Relaxed point defects in Ca2InN (Cmcm)

Each is one defect in a periodic cell, named by the atoms that it adds and removes. Nearby atoms may have rearranged, and its site needn't be the most stable one. Unless it was free, the lattice is the bulk crystal's, which may come from another functional.

One In vacancy (Ca24In11N12), relaxed in LDA:
47
Lattice="0 0 9.7418 5.0984 -9.8664 0 20.3937 -19.7329 0" pbc="T T T"
Ca 22.084 -24.05 1.218
In 18.825 -20.508 1.218
Ca 13.592 -17.389 1.218
Ca 16.998 -17.389 1.218
N 11.898 -15.818 1.218
N 15.295 -15.83 1.218
Ca 10.197 -14.212 1.218
Ca 13.605 -14.183 1.218
In 6.667 -10.642 1.218
Ca 5.098 -7.515 1.218
N 3.397 -5.952 1.218
In 15.295 -19.031 3.59
In 18.68 -18.968 3.642
N 10.197 -13.749 3.599
Ca 8.471 -12.229 3.646
Ca 11.923 -12.229 3.646
In 6.812 -9.101 3.642
N 22.093 -23.686 3.66
Ca 20.394 -22.121 3.656
Ca 15.295 -15.457 3.652
Ca 11.891 -15.43 3.652
N 13.596 -13.819 3.66
Ca 3.404 -5.564 3.652
Ca 22.086 -24.041 6.089
In 18.715 -20.53 6.089
Ca 13.561 -17.369 6.089
Ca 17.029 -17.369 6.089
N 15.295 -15.853 6.089
N 11.882 -15.782 6.089
Ca 13.603 -14.175 6.089
Ca 10.197 -14.139 6.089
In 6.777 -10.663 6.089
In 10.197 -10.646 6.089
Ca 5.098 -7.491 6.089
N 3.413 -5.915 6.089
N 22.093 -23.686 8.517
Ca 20.394 -22.121 8.521
In 18.68 -18.968 8.535
Ca 15.295 -15.457 8.525
Ca 11.891 -15.43 8.526
N 13.596 -13.819 8.517
Ca 8.471 -12.229 8.532
Ca 11.923 -12.229 8.532
In 6.812 -9.101 8.535
Ca 3.404 -5.564 8.526
In 15.295 -19.031 8.587
N 10.197 -13.749 8.579
